Relaxed structures: P42/mnm TiO2(110) on P212121 BaSiO3(001)

4 cells of TiO2(110) on 3 of BaSiO3(001), with [1-11] along [110]; the film is strained by +3.7% and −3.9% in the plane and −0.4% along its normal. The learned potential PET-MAD placed the film on the substrate, for up to three pairs of terminations. DFT then relaxed up to 6 Å on each side of the interface, with the rest of the substrate held and the rest of the film rigid, and the same atoms of each slab alone.

The interface (18 Ba, 150 O, 18 Si and 48 Ti atoms), relaxed in r2SCAN+rVV10:
234
Lattice="4.5694 5.5765 0 -9.1388 5.5765 0 0 0 50.4" pbc="T T F"
O -1.097 2.272 6.669
O -5.666 7.848 6.669
O -1.096 7.848 6.669
Ba -3.311 3.793 6.96
Ba 1.258 3.793 6.96
Ba -3.311 9.37 6.96
O -5.672 5.154 7.457
O -1.102 5.154 7.457
O 3.467 5.154 7.457
Si -0.798 1.128 7.726
Si -5.368 6.704 7.726
Si -0.798 6.704 7.726
O 0.84 1.173 8.107
O -3.729 6.749 8.107
O 0.84 6.75 8.107
O -1.443 1.515 9.236
O -6.013 7.092 9.236
O -1.443 7.092 9.236
Si -7.636 7.233 9.554
Si -3.067 7.233 9.554
Si 1.502 7.233 9.554
O -3.364 3.227 9.744
O 1.205 3.227 9.744
O -3.364 8.803 9.744
Ba -5.594 4.535 10.41
Ba -1.025 4.535 10.41
Ba 3.545 4.535 10.41
O -7.98 6.241 10.759
O -3.41 6.241 10.759
O 1.159 6.241 10.759
O -1.158 3.43 12.793
O -5.727 9.006 12.793
O -1.158 9.006 12.793
Ba 1.054 1.756 13.117
Ba -3.515 7.333 13.117
Ba 1.054 7.333 13.117
O -5.74 6.024 13.704
O -1.171 6.024 13.704
O 3.398 6.024 13.704
Si -6.04 4.471 13.967
Si -1.471 4.471 13.967
Si 3.098 4.471 13.967
O -3.093 4.358 14.336
O 1.476 4.358 14.336
O -3.093 9.934 14.336
O -5.378 4.007 15.425
O -0.809 4.007 15.425
O -5.378 9.584 15.425
Si -3.756 3.893 15.794
Si 0.814 3.893 15.794
Si -3.756 9.47 15.794
O -3.456 2.341 16.057
O 1.114 2.341 16.057
O -3.456 7.917 16.057
Ba -1.231 1.032 16.645
Ba -5.8 6.609 16.645
Ba -1.231 6.609 16.645
O -8.012 4.935 16.968
O -3.443 4.935 16.968
O 1.127 4.935 16.968
O -0.921 7.944 18.844
O -6.317 7.299 19.093
Ba -3.231 3.779 19.333
O -0.906 2.024 19.354
Ba 1.141 3.84 19.353
O -1.166 5.324 19.429
Ba -3.045 9.694 19.371
Si -0.757 6.782 19.939
O 3.494 4.947 19.965
O -5.395 5.101 20.339
Si -5.473 6.704 20.303
O -3.956 7.358 20.337
Si -0.822 0.877 20.461
O 0.811 6.668 20.475
O -8.444 6.31 21.211
O -1.505 7.26 21.317
O -6.1 7.186 21.799
Si -3.076 7.42 21.78
O -1.656 1.163 21.87
O -3.326 3.169 22.033
Si 1.303 7.137 22.03
O 0.995 3.2 22.296
Si -7.674 7.266 22.287
O -3.201 8.934 22.296
O -3.434 6.148 22.632
Ba -5.58 9.788 22.749
Ba -5.318 4.448 22.93
Ba -1.294 4.611 23.003
O 0.604 6.313 23.187
O -7.634 6.578 23.815
O -2.215 2.533 25.021
O -3.432 5.205 25.041
O -4.624 8.049 25.006
O 3.485 5.312 25.053
Ti -7.527 6.602 25.631
O 2.188 3.028 25.881
O -4.649 3.003 26.05
O -1.041 4.763 25.997
O -5.809 5.744 25.994
Ti -4.003 6.649 26.033
O -3.383 10.271 26.002
Ti -1.716 1.088 26.067
O -2.243 7.547 26.103
O 0.07 1.967 26.189
Ti -2.853 3.837 26.174
O 1.126 5.772 26.22
Ti -5.159 9.375 26.214
Ti -0.541 6.676 26.444
Ti -6.317 3.872 26.472
Ti 0.6 3.87 26.457
O -2.306 2.503 27.549
O -3.432 5.275 27.537
O -4.596 8.062 27.526
O 3.422 5.207 27.556
O -6.283 3.879 28.235
O 0.587 3.871 28.234
O -0.583 6.668 28.204
O -7.414 6.652 28.252
Ti -2.292 2.453 29.438
Ti 3.41 5.243 29.415
Ti -3.429 5.273 29.403
O -0.583 1.604 29.482
Ti 1.173 2.376 29.458
O -4.011 3.356 29.495
O -1.704 4.394 29.49
Ti -6.896 5.357 29.486
O -5.13 6.142 29.507
O 1.697 6.143 29.49
O -2.847 7.191 29.483
Ti -4.562 8.056 29.465
O -6.288 8.924 29.507
O -3.991 9.952 29.5
Ti 0 5.215 29.651
Ti -1.148 8.093 29.653
O -6.286 3.871 30.77
O 0.568 3.871 30.77
O -7.429 6.659 30.77
O -0.574 6.659 30.77
O -2.285 2.479 31.468
O -3.427 5.267 31.468
O 3.427 5.267 31.468
O -4.57 8.055 31.468
Ti -1.713 1.085 32.736
O 0.011 1.963 32.738
O -4.582 2.995 32.733
O 2.272 2.995 32.733
Ti -6.282 3.872 32.736
Ti -2.855 3.873 32.736
Ti 0.572 3.872 32.736
O -1.131 4.751 32.738
O -5.725 5.783 32.733
O 1.129 5.783 32.733
Ti -7.425 6.66 32.736
Ti -3.997 6.662 32.736
Ti -0.571 6.66 32.736
O -2.274 7.54 32.738
Ti -5.14 9.45 32.736
O -3.416 10.328 32.738
O -2.288 2.477 34.003
O -3.43 5.265 34.003
O 3.424 5.265 34.003
O -4.573 8.053 34.003
O -6.283 3.873 34.7
O 0.571 3.873 34.7
O -7.426 6.661 34.7
O -0.571 6.661 34.7
O -0.584 1.601 35.965
Ti -2.284 2.478 35.968
Ti 1.143 2.479 35.968
O -3.987 3.357 35.97
O -1.726 4.389 35.965
Ti -6.853 5.267 35.968
Ti -3.427 5.266 35.968
Ti 0.001 5.267 35.968
Ti 3.428 5.266 35.968
O -5.13 6.145 35.97
O 1.724 6.145 35.97
O -2.869 7.177 35.965
Ti -4.569 8.055 35.968
Ti -1.141 8.056 35.968
O -6.272 8.934 35.97
O -4.011 9.965 35.965
O -6.286 3.871 37.236
O 0.568 3.871 37.236
O -7.429 6.659 37.236
O -0.574 6.659 37.236
O -2.285 2.479 37.933
O -3.427 5.267 37.933
O 3.427 5.267 37.933
O -4.57 8.055 37.933
Ti -1.704 1.094 39.088
Ti -2.846 3.883 39.088
Ti -3.989 6.671 39.088
Ti -5.131 9.459 39.088
O -0.017 1.948 39.231
O -4.556 3.002 39.225
O 2.298 3.002 39.225
O -1.159 4.736 39.231
O -5.698 5.79 39.225
O 1.156 5.79 39.225
O -2.302 7.524 39.231
O -3.444 10.312 39.231
Ti -6.274 3.884 39.343
Ti 0.58 3.884 39.343
Ti -7.416 6.672 39.343
Ti -0.562 6.672 39.343
O -2.292 2.475 40.455
O -3.434 5.263 40.455
O 3.42 5.263 40.455
O -4.577 8.051 40.455
O -6.278 3.871 41.178
O 0.577 3.871 41.178
O -7.42 6.659 41.178
O -0.566 6.659 41.178
Ti -2.287 2.476 42.234
Ti -3.429 5.264 42.234
Ti 3.425 5.264 42.234
Ti -4.572 8.052 42.234
O -0.626 1.58 42.561
O -3.941 3.371 42.574
O -1.768 4.368 42.561
O -5.084 6.16 42.574
O 1.77 6.16 42.574
O -2.911 7.156 42.561
O -6.226 8.948 42.574
O -4.053 9.944 42.561
Ti 1.138 2.481 42.68
Ti -6.858 5.269 42.68
Ti -0.004 5.269 42.68
Ti -1.146 8.057 42.68
O -6.287 3.871 43.719
O 0.567 3.871 43.719
O -7.43 6.66 43.719
O -0.576 6.66 43.719

The strained slab of P42/mnm TiO2(110) alone (96 O and 48 Ti atoms), relaxed in r2SCAN+rVV10:
144
Lattice="4.5694 5.5765 0 -9.1388 5.5765 0 0 0 32" pbc="T T F"
O -2.308 2.489 6.641
O -3.45 5.277 6.641
O 3.403 5.277 6.641
O -4.593 8.066 6.642
Ti -1.735 1.098 7.678
Ti -2.878 3.886 7.679
Ti -4.019 6.675 7.679
Ti -5.162 9.464 7.678
O 0.036 1.99 7.775
O -4.649 2.988 7.776
O 2.205 2.989 7.777
O -1.107 4.779 7.775
O -5.791 5.777 7.777
O 1.063 5.777 7.776
O -2.248 7.567 7.775
O -3.391 10.355 7.774
Ti -6.306 3.889 8.103
Ti 0.547 3.888 8.103
Ti -7.445 6.679 8.103
Ti -0.592 6.677 8.103
O -2.305 2.491 9.183
O -3.446 5.279 9.183
O 3.406 5.279 9.183
O -4.589 8.068 9.183
O -6.306 3.891 9.888
O 0.548 3.891 9.887
O -7.448 6.68 9.887
O -0.594 6.679 9.888
Ti -2.334 2.456 11.02
Ti -3.476 5.245 11.02
Ti 3.379 5.245 11.02
Ti -4.619 8.032 11.02
O -0.582 1.635 11.138
O -4.035 3.369 11.137
O -1.724 4.424 11.138
O -5.178 6.157 11.137
O 1.677 6.157 11.136
O -2.866 7.212 11.138
O -6.32 8.945 11.137
O -4.009 10.001 11.138
Ti 1.09 2.468 11.256
Ti -6.907 5.256 11.256
Ti -0.053 5.256 11.257
Ti -1.195 8.045 11.256
O -6.308 3.888 12.419
O 0.546 3.888 12.419
O -7.451 6.677 12.419
O -0.596 6.677 12.419
O -2.307 2.496 13.116
O -3.449 5.284 13.116
O 3.405 5.284 13.116
O -4.592 8.072 13.116
Ti -1.735 1.102 14.384
O -0.011 1.98 14.386
O -4.604 3.012 14.381
O 2.25 3.012 14.381
Ti -6.305 3.889 14.384
Ti -2.877 3.891 14.384
Ti 0.549 3.889 14.384
O -1.154 4.769 14.386
O -5.747 5.8 14.381
O 1.107 5.8 14.381
Ti -7.447 6.678 14.384
Ti -4.019 6.679 14.384
Ti -0.593 6.678 14.384
O -2.296 7.557 14.386
Ti -5.162 9.467 14.384
O -3.438 10.345 14.386
O -2.31 2.494 15.651
O -3.452 5.283 15.651
O 3.402 5.283 15.651
O -4.595 8.071 15.651
O -6.305 3.89 16.349
O 0.549 3.89 16.349
O -7.448 6.678 16.349
O -0.593 6.678 16.349
O -0.606 1.618 17.613
Ti -2.306 2.495 17.616
Ti 1.121 2.497 17.617
O -4.009 3.374 17.619
O -1.749 4.406 17.613
Ti -6.875 5.285 17.617
Ti -3.449 5.284 17.616
Ti -0.021 5.285 17.617
Ti 3.405 5.284 17.616
O -5.152 6.163 17.619
O 1.702 6.163 17.619
O -2.891 7.194 17.613
Ti -4.591 8.072 17.616
Ti -1.163 8.073 17.617
O -6.294 8.951 17.619
O -4.033 9.982 17.613
O -6.308 3.888 18.884
O 0.546 3.888 18.884
O -7.451 6.677 18.884
O -0.596 6.677 18.884
O -2.307 2.496 19.581
O -3.449 5.284 19.581
O 3.405 5.284 19.581
O -4.592 8.072 19.581
Ti -1.726 1.112 20.736
Ti -2.869 3.9 20.736
Ti -4.011 6.688 20.736
Ti -5.153 9.476 20.736
O -0.039 1.965 20.879
O -4.578 3.019 20.873
O 2.276 3.019 20.873
O -1.181 4.753 20.879
O -5.72 5.808 20.873
O 1.134 5.808 20.873
O -2.324 7.542 20.879
O -3.466 10.33 20.879
Ti -6.296 3.901 20.991
Ti 0.558 3.901 20.991
Ti -7.438 6.689 20.991
Ti -0.584 6.689 20.991
O -2.314 2.492 22.103
O -3.456 5.28 22.103
O 3.398 5.28 22.103
O -4.599 8.069 22.103
O -6.3 3.888 22.826
O 0.554 3.888 22.826
O -7.442 6.677 22.826
O -0.588 6.677 22.826
Ti -2.309 2.493 23.883
Ti -3.451 5.281 23.883
Ti 3.403 5.281 23.883
Ti -4.594 8.07 23.883
O -0.648 1.597 24.209
O -3.964 3.389 24.222
O -1.79 4.385 24.209
O -5.106 6.177 24.222
O 1.748 6.177 24.222
O -2.933 7.174 24.209
O -6.248 8.965 24.222
O -4.075 9.962 24.209
Ti 1.116 2.498 24.328
Ti -6.88 5.286 24.328
Ti -0.026 5.286 24.328
Ti -1.169 8.075 24.328
O -6.309 3.888 25.367
O 0.545 3.889 25.367
O -7.452 6.677 25.367
O -0.598 6.677 25.367
